Relaxed structures: Fm-3m RbCl(100) on I4/mmm Ba4As2O(001)

5 cells of RbCl(100) on 4 of Ba4As2O(001), with [031] along [010]; the film is strained by −0.9% and −0.9% in the plane and +0.4% along its normal. The learned potential PET-MAD placed the film on the substrate, for up to three pairs of terminations. DFT then relaxed up to 6 Å on each side of the interface, with the rest of the substrate held and the rest of the film rigid, and the same atoms of each slab alone.

The interface (24 As, 48 Ba, 30 Cl, 12 O and 30 Rb atoms), relaxed in r2SCAN+rVV10:
144
Lattice="10.2722 0 0 0 10.2722 0 0 0 56" pbc="T T F"
Ba 0.001 0.014 6.612
Ba 5.137 0.014 6.612
Ba 0.001 5.15 6.612
Ba 5.137 5.15 6.612
As 2.565 2.566 7.345
As 7.701 2.566 7.345
As 2.565 7.702 7.345
As 7.701 7.702 7.345
O 0.003 0.004 9.176
O 5.139 0.004 9.176
O 0.003 5.14 9.176
O 5.139 5.14 9.176
Ba 2.565 0.003 9.588
Ba 7.701 0.003 9.588
Ba 5.133 2.574 9.592
Ba 10.269 2.574 9.592
Ba 2.565 5.139 9.588
Ba 7.701 5.139 9.588
Ba 5.133 7.71 9.592
Ba 10.269 7.71 9.592
As 2.568 2.568 12.082
As 7.704 2.568 12.082
As 2.568 7.704 12.082
As 7.704 7.704 12.082
Ba 0 0 12.761
Ba 5.136 0 12.761
Ba 0 5.136 12.761
Ba 5.136 5.136 12.761
Ba 2.568 2.568 15.342
Ba 7.704 2.568 15.342
Ba 2.568 7.704 15.342
Ba 7.704 7.704 15.342
As 0 0 16.021
As 5.136 0 16.021
As 0 5.136 16.021
As 5.136 5.136 16.021
Ba 2.568 0 18.362
Ba 7.704 0 18.362
Ba 0 2.568 18.362
O 2.568 2.568 18.362
Ba 5.136 2.568 18.362
O 7.704 2.568 18.362
Ba 2.568 5.136 18.362
Ba 7.704 5.136 18.362
Ba 0 7.704 18.362
O 2.568 7.704 18.362
Ba 5.136 7.704 18.362
O 7.704 7.704 18.362
As 0 0 20.703
As 5.136 0 20.703
As 0 5.136 20.703
As 5.136 5.136 20.703
Ba 2.568 2.568 21.382
Ba 7.704 2.568 21.382
Ba 2.568 7.704 21.382
Ba 7.704 7.704 21.382
Ba 0 0 23.963
Ba 5.136 0 23.963
Ba 0 5.136 23.963
Ba 5.136 5.136 23.963
As 2.568 2.568 24.642
As 7.704 2.568 24.642
As 2.568 7.704 24.642
As 7.704 7.704 24.642
Ba 7.725 0.101 26.958
Ba 5.018 2.557 27.022
Ba 10.232 7.733 26.985
Ba 7.716 5.031 27.058
Ba 5.219 7.641 27.129
Ba 2.575 10.2 27.05
Ba 0.124 2.637 27.246
O 5.162 10.237 27.231
O 0.003 0.036 27.32
Ba 2.577 5.234 27.431
O 5.183 5.076 27.55
O 10.239 5.226 27.565
As 7.672 2.498 29.336
As 7.735 7.82 29.326
As 2.632 2.451 29.427
As 2.588 7.839 29.415
Ba 5.234 10.182 29.879
Ba 10.229 0.012 29.963
Ba 5.389 4.768 30.159
Ba 9.989 5.601 30.158
Rb 2.683 0.837 32.742
Cl 7.8 5.185 32.691
Rb 3.858 6.98 32.808
Rb 6.953 2.242 32.938
Cl 0.786 6.972 33.03
Rb 8.224 8.274 32.964
Cl 5.43 9.725 33.046
Cl 9.826 0.832 33.063
Cl 4.038 3.787 33.089
Rb 0.71 3.85 33.169
Cl 2.476 0.371 36.092
Rb 7.567 5.414 36.073
Cl 6.645 2.34 36.242
Cl 4.465 6.57 36.153
Rb 1.335 7.505 36.191
Rb 9.663 1.221 36.302
Rb 3.601 3.456 36.276
Cl 0.423 4.319 36.274
Cl 8.527 8.479 36.263
Rb 5.507 9.596 36.297
Rb 2.452 0.307 39.509
Cl 9.643 1.334 39.509
Rb 6.561 2.361 39.509
Cl 3.48 3.389 39.509
Rb 0.398 4.416 39.509
Cl 7.588 5.443 39.509
Rb 4.507 6.47 39.509
Cl 1.425 7.498 39.509
Rb 8.616 8.525 39.509
Cl 5.534 9.552 39.509
Cl 2.452 0.307 42.8
Rb 9.643 1.334 42.8
Cl 6.561 2.361 42.8
Rb 3.48 3.389 42.8
Cl 0.398 4.416 42.8
Rb 7.588 5.443 42.8
Cl 4.507 6.47 42.8
Rb 1.425 7.498 42.8
Cl 8.616 8.525 42.8
Rb 5.534 9.552 42.8
Rb 2.463 0.312 46.09
Cl 9.649 1.338 46.102
Rb 6.572 2.366 46.09
Cl 3.486 3.393 46.102
Rb 0.408 4.42 46.09
Cl 7.595 5.447 46.102
Rb 4.517 6.475 46.09
Cl 1.432 7.502 46.102
Rb 8.626 8.529 46.09
Cl 5.541 9.556 46.102
Cl 2.453 0.307 49.359
Rb 9.645 1.334 49.355
Cl 6.562 2.361 49.359
Rb 3.482 3.388 49.355
Cl 0.399 4.416 49.359
Rb 7.591 5.442 49.355
Cl 4.508 6.47 49.359
Rb 1.427 7.497 49.355
Cl 8.617 8.525 49.359
Rb 5.536 9.551 49.355

The strained slab of Fm-3m RbCl(100) alone (30 Cl and 30 Rb atoms), relaxed in r2SCAN+rVV10:
60
Lattice="10.2722 0 0 0 10.2722 0 0 0 30.24" pbc="T T F"
Rb 2.466 0.299 6.93
Cl 9.654 1.328 6.917
Rb 6.574 2.354 6.925
Cl 3.494 3.384 6.913
Rb 0.416 4.404 6.915
Cl 7.601 5.437 6.921
Rb 4.522 6.465 6.924
Cl 1.43 7.495 6.924
Rb 8.633 8.518 6.923
Cl 5.547 9.545 6.914
Cl 2.456 0.304 10.18
Rb 9.649 1.335 10.184
Cl 6.566 2.359 10.178
Rb 3.489 3.38 10.182
Cl 0.409 4.412 10.174
Rb 7.603 5.442 10.19
Cl 4.519 6.467 10.179
Rb 1.439 7.49 10.19
Cl 8.624 8.524 10.18
Rb 5.54 9.549 10.176
Rb 2.456 0.305 13.478
Cl 9.647 1.333 13.478
Rb 6.565 2.36 13.478
Cl 3.483 3.387 13.478
Rb 0.402 4.414 13.478
Cl 7.592 5.442 13.478
Rb 4.511 6.469 13.478
Cl 1.429 7.496 13.478
Rb 8.619 8.523 13.478
Cl 5.538 9.55 13.478
Cl 2.456 0.305 16.769
Rb 9.647 1.333 16.769
Cl 6.565 2.36 16.769
Rb 3.483 3.387 16.769
Cl 0.402 4.414 16.769
Rb 7.592 5.442 16.769
Cl 4.511 6.469 16.769
Rb 1.429 7.496 16.769
Cl 8.619 8.523 16.769
Rb 5.538 9.55 16.769
Rb 2.466 0.31 20.059
Cl 9.653 1.337 20.07
Rb 6.575 2.364 20.059
Cl 3.49 3.391 20.07
Rb 0.412 4.419 20.059
Cl 7.599 5.446 20.07
Rb 4.521 6.473 20.059
Cl 1.435 7.5 20.07
Rb 8.63 8.528 20.059
Cl 5.544 9.554 20.07
Cl 2.457 0.305 23.327
Rb 9.649 1.332 23.323
Cl 6.566 2.36 23.327
Rb 3.486 3.386 23.323
Cl 0.403 4.414 23.327
Rb 7.594 5.441 23.323
Cl 4.511 6.469 23.327
Rb 1.431 7.495 23.323
Cl 8.62 8.523 23.327
Rb 5.54 9.55 23.323
